Relaxed point defects in Pt5AlTi (P4/mmm)

Each is one defect in a periodic cell, named by the atoms that it adds and removes. Nearby atoms may have rearranged, and its site needn't be the most stable one. Unless it was free, the lattice is the bulk crystal's, which may come from another functional.

One Ti vacancy (Al8Pt40Ti7), relaxed in r2SCAN:
55
Lattice="0 -7.8747 7.0231 -7.8747 0 7.0231 -15.7494 -15.7494 14.0461" pbc="T T T"
Pt -1.973 -3.942 5.06
Pt -3.942 -1.973 5.06
Ti -5.906 -5.906 7.023
Pt -7.87 -9.839 8.986
Pt -3.942 -9.839 8.986
Pt -9.839 -7.87 8.986
Pt -5.906 -7.867 8.956
Pt -7.867 -5.906 8.956
Pt -9.839 -3.942 8.986
Al -7.854 -7.854 10.549
Pt -9.839 -11.817 12.083
Pt -5.906 -11.819 12.114
Pt -11.817 -9.839 12.083
Pt -7.87 -9.848 12.083
Pt -9.848 -7.87 12.083
Pt -5.906 -7.863 12.13
Pt -11.819 -5.906 12.114
Pt -7.863 -5.906 12.13
Ti -9.873 -13.781 14.046
Pt -11.794 -11.794 14.046
Pt -7.889 -11.798 14.046
Ti -13.781 -9.873 14.046
Ti -9.843 -9.843 14.046
Pt -11.798 -7.889 14.046
Pt -7.892 -7.892 14.046
Pt -15.744 -17.722 16.009
Pt -11.817 -17.722 16.009
Pt -17.722 -15.744 16.009
Pt -13.781 -15.738 15.962
Pt -15.738 -13.781 15.962
Pt -11.824 -13.781 15.962
Pt -17.722 -11.817 16.009
Pt -13.781 -11.824 15.962
Al -15.729 -15.729 17.543
Al -11.832 -15.729 17.543
Al -15.729 -11.832 17.543
Al -11.832 -11.832 17.543
Pt -15.744 -17.714 19.107
Pt -17.714 -15.744 19.107
Pt -13.781 -15.742 19.137
Pt -15.742 -13.781 19.137
Pt -13.781 -19.698 19.153
Pt -19.698 -13.781 19.153
Ti -17.689 -21.655 21.069
Pt -19.673 -19.673 21.069
Pt -15.767 -19.669 21.069
Ti -21.655 -17.689 21.069
Ti -17.718 -17.718 21.069
Pt -19.669 -15.767 21.069
Pt -15.763 -15.763 21.069
Pt -19.694 -21.655 23.002
Pt -21.655 -19.694 23.002
Al -19.707 -23.604 24.596
Al -23.604 -19.707 24.596
Al -19.707 -19.707 24.596

One Pt vacancy (Al8Pt39Ti8), relaxed in r2SCAN:
55
Lattice="0 -7.8747 7.0231 -7.8747 0 7.0231 -15.7494 -15.7494 14.0461" pbc="T T T"
Al -3.937 -3.937 3.512
Al 0 -3.937 3.512
Al -3.937 0 3.512
Pt -1.964 -3.944 5.077
Pt -3.944 -1.964 5.077
Pt -7.875 -7.875 7.023
Pt -3.93 -7.875 7.023
Ti -5.903 -5.903 7.023
Ti -1.953 -5.921 7.023
Pt -7.875 -3.93 7.023
Pt -3.937 -3.937 7.023
Ti -5.921 -1.953 7.023
Pt -7.875 -9.841 8.96
Pt -3.93 -9.839 8.969
Pt -9.841 -7.875 8.96
Pt -5.908 -7.875 8.96
Pt -7.875 -5.908 8.96
Pt -9.839 -3.93 8.969
Al -11.812 -11.812 10.535
Al -7.875 -11.812 10.535
Al -11.812 -7.875 10.535
Al -7.875 -7.875 10.548
Pt -9.839 -11.805 12.1
Pt -5.911 -11.805 12.1
Pt -11.805 -9.839 12.1
Pt -11.805 -5.911 12.1
Pt -7.875 -9.812 12.161
Pt -9.812 -7.875 12.161
Pt -5.937 -7.875 12.161
Pt -7.875 -5.937 12.161
Pt -11.819 -15.749 14.046
Ti -13.796 -13.796 14.046
Ti -9.846 -13.778 14.046
Pt -15.749 -11.819 14.046
Pt -11.812 -11.812 14.046
Ti -13.778 -9.846 14.046
Ti -9.828 -9.828 14.046
Pt -15.749 -17.687 15.931
Pt -17.687 -15.749 15.931
Pt -13.812 -15.749 15.931
Pt -15.749 -13.812 15.931
Pt -11.819 -17.713 15.992
Pt -11.819 -13.785 15.992
Pt -17.713 -11.819 15.992
Pt -13.785 -11.819 15.992
Al -15.749 -15.749 17.544
Pt -13.785 -19.694 19.123
Pt -15.749 -17.716 19.132
Pt -17.716 -15.749 19.132
Pt -13.783 -15.749 19.132
Pt -19.694 -13.785 19.123
Pt -15.749 -13.783 19.132
Ti -17.721 -17.721 21.069
Pt -19.68 -21.66 23.015
Pt -21.66 -19.68 23.015

One Al vacancy (Al7Pt40Ti8), relaxed in r2SCAN:
55
Lattice="0 -7.8747 7.0231 -7.8747 0 7.0231 -15.7494 -15.7494 14.0461" pbc="T T T"
Al -3.937 -3.937 3.512
Pt -1.966 -3.935 5.078
Pt -3.935 -1.966 5.078
Pt -3.937 -7.875 7.023
Ti -5.918 -5.918 6.983
Pt -7.875 -3.937 7.023
Pt -3.937 -3.937 7.023
Pt -7.875 -9.845 8.962
Pt -3.935 -9.841 8.968
Pt -9.845 -7.875 8.962
Pt -5.905 -7.875 8.962
Pt -7.875 -5.905 8.962
Pt -9.841 -3.935 8.968
Al -11.812 -11.812 10.535
Al -7.875 -7.875 10.535
Pt -9.841 -11.815 12.101
Pt -5.908 -11.815 12.101
Pt -11.815 -9.841 12.101
Pt -7.875 -9.845 12.107
Pt -9.845 -7.875 12.107
Pt -5.905 -7.875 12.107
Pt -11.815 -5.908 12.101
Pt -7.875 -5.905 12.107
Pt -11.812 -15.749 14.046
Ti -9.831 -13.793 14.006
Pt -15.749 -11.812 14.046
Pt -11.812 -11.812 14.046
Ti -13.793 -9.831 14.006
Pt -15.749 -15.749 14.062
Ti -13.793 -13.793 14.087
Ti -9.831 -9.831 14.087
Pt -15.749 -17.674 16.038
Pt -11.815 -17.716 15.991
Pt -17.674 -15.749 16.038
Pt -13.825 -15.749 16.038
Pt -15.749 -13.825 16.038
Pt -11.815 -13.783 15.991
Pt -17.716 -11.815 15.991
Pt -13.783 -11.815 15.991
Al -15.749 -19.674 17.558
Al -19.674 -15.749 17.558
Al -11.824 -15.749 17.558
Al -15.749 -11.824 17.558
Pt -13.783 -19.684 19.124
Pt -15.749 -17.674 19.077
Pt -17.674 -15.749 19.077
Pt -13.825 -15.749 19.077
Pt -19.684 -13.783 19.124
Pt -15.749 -13.825 19.077
Ti -17.706 -17.706 21.029
Ti -17.706 -21.668 21.11
Ti -21.668 -17.706 21.11
Pt -15.749 -15.749 21.053
Pt -19.684 -21.658 23.014
Pt -21.658 -19.684 23.014
